Relaxed structures from a DFT study of C on O's site in HfO2 (Pca21); on the O site with 4 Hf at a mean 2.18 Å

They can include metastable forms, forms that only their symmetry keeps from distorting, and reference structures, such as a clean host or a free molecule. Many lattices were held, and may come from another functional. Learned potentials proposed many of the starting structures, and made any amorphous part.

A supercell with the defect (1 C, 48 Hf and 95 O atoms, charge -1, net moment 1 μB), relaxed in HSE06:
144
Lattice="-5.2461 -10.0602 5.0588 -5.2461 5.0301 -10.1176 5.2461 -5.0301 -10.1176" pbc="T T T"
Hf -0.179 -1.185 -17.688
O -1.412 -4.854 -16.448
O -1.406 0.197 -16.441
O -0.715 -2.153 -15.878
Hf -2.471 -6.193 -15.182
Hf -2.444 -1.18 -15.169
Hf 0.183 -3.868 -15.101
O -3.883 -5.237 -13.912
O -1.328 -4.796 -13.917
O -3.838 -0.195 -13.908
O -1.217 0.203 -13.911
O -4.557 -7.902 -13.359
O -1.946 -7.205 -13.386
O -4.552 -2.865 -13.363
O 0.716 -2.776 -13.37
O -1.935 -2.145 -13.338
Hf -0.221 -6.202 -12.676
Hf 2.454 -3.856 -12.679
Hf -2.806 -8.893 -12.647
Hf -5.422 -6.203 -12.645
Hf -2.816 -3.855 -12.649
Hf -0.183 -1.149 -12.633
Hf -2.795 1.174 -12.644
O -4.036 -10.234 -11.386
O -1.41 -9.87 -11.386
O -4.03 -5.214 -11.381
O 1.226 -5.238 -11.39
O -1.407 -4.835 -11.386
O 3.845 -4.844 -11.389
O -4.029 -0.19 -11.38
O -1.413 0.203 -11.371
O -3.327 -7.883 -10.838
O -5.941 -7.191 -10.828
O -0.707 -7.194 -10.779
O -3.328 -2.86 -10.82
O 1.908 -2.861 -10.831
O -5.948 -2.168 -10.83
O -0.707 -2.161 -10.823
O -3.33 2.169 -10.837
Hf -2.454 -11.232 -10.117
Hf -5.071 -8.88 -10.114
Hf 0.176 -8.882 -10.115
Hf -2.444 -6.199 -10.109
Hf 2.793 -6.199 -10.127
Hf -5.07 -3.853 -10.106
Hf 0.178 -3.863 -10.13
Hf -2.45 -1.171 -10.106
Hf -5.075 1.173 -10.112
O -3.83 -10.222 -8.858
O -1.211 -9.86 -8.852
O 1.403 -5.224 -8.86
O -6.453 -4.841 -8.851
O -1.215 -4.834 -8.854
O 4.024 -4.847 -8.854
O -6.46 0.189 -8.853
O -1.216 0.183 -8.854
O -3.837 -5.214 -8.848
O -3.841 -0.189 -8.846
O -1.903 -12.224 -8.329
O -4.541 -7.883 -8.3
O 0.7 -7.897 -8.29
O -7.158 -7.196 -8.298
O -1.93 -7.184 -8.285
O 3.321 -7.196 -8.296
O -4.542 -2.859 -8.292
O 0.71 -2.866 -8.313
O -7.159 -2.168 -8.301
O -1.923 -2.164 -8.29
O -4.545 2.17 -8.314
Hf -0.173 -11.234 -7.592
Hf -2.795 -8.88 -7.581
Hf 2.453 -8.884 -7.579
Hf -5.415 -6.197 -7.578
Hf -0.174 -6.202 -7.59
Hf -8.038 -3.855 -7.582
Hf -2.798 -3.854 -7.571
Hf 2.45 -3.863 -7.587
Hf -5.419 -1.166 -7.568
Hf -0.165 -1.179 -7.585
Hf -2.8 1.178 -7.571
O -4.034 -10.24 -6.321
O 1.208 -10.247 -6.323
O -1.413 -9.877 -6.325
O -9.272 -5.221 -6.323
O -4.031 -5.223 -6.317
O 1.219 -5.226 -6.328
O -6.653 -4.841 -6.321
O -1.404 -4.847 -6.326
O -4.021 -0.185 -6.316
O -1.385 0.207 -6.331
O -0.711 -12.231 -5.779
O -3.327 -7.895 -5.764
O 1.916 -7.9 -5.76
O -5.949 -7.196 -5.77
O -0.705 -7.203 -5.778
O -8.588 -2.862 -5.78
O -3.326 -2.882 -5.755
O 1.943 -2.875 -5.772
O -5.962 -2.176 -5.767
O -0.653 -2.19 -5.796
O -3.343 2.204 -5.811
Hf 0.163 -13.924 -5.06
Hf -2.459 -11.243 -5.057
Hf 0.16 -8.891 -5.056
Hf -7.698 -6.204 -5.054
Hf -2.449 -6.204 -5.055
Hf 0.18 -3.867 -5.054
Hf -2.425 -1.175 -5.057
Hf -5.079 -8.883 -5.045
Hf -5.073 -3.85 -5.032
O -3.841 -10.253 -3.795
O -1.231 -9.871 -3.795
O -9.091 -5.224 -3.796
O -3.838 -5.247 -3.794
O -6.477 -4.855 -3.798
O -1.21 -4.857 -3.8
C -3.881 -0.277 -3.79
O -1.151 0.172 -3.792
O -7.161 -7.206 -3.251
O 0.724 -2.864 -3.253
O -1.921 -12.229 -3.245
O -4.545 -7.9 -3.232
O -1.917 -7.205 -3.244
O -4.601 -2.965 -3.159
O -1.879 -2.214 -3.242
Hf -2.794 -8.891 -2.525
Hf -5.419 -6.201 -2.523
Hf -0.174 -6.202 -2.523
Hf -2.81 -3.857 -2.522
Hf -0.164 -1.183 -2.524
O -4.017 -10.257 -1.266
O -1.402 -9.871 -1.264
O -4.026 -5.24 -1.253
O -1.405 -4.846 -1.266
O -3.315 -7.898 -0.713
O -5.946 -7.196 -0.715
O -3.312 -2.88 -0.694
O -0.701 -2.169 -0.707
Hf -2.445 -11.238 0.006
Hf -5.064 -8.889 -0.001
Hf -2.45 -6.203 0.007
O -3.813 -10.246 1.266
O -3.834 -5.22 1.272
O -4.531 -7.885 1.809
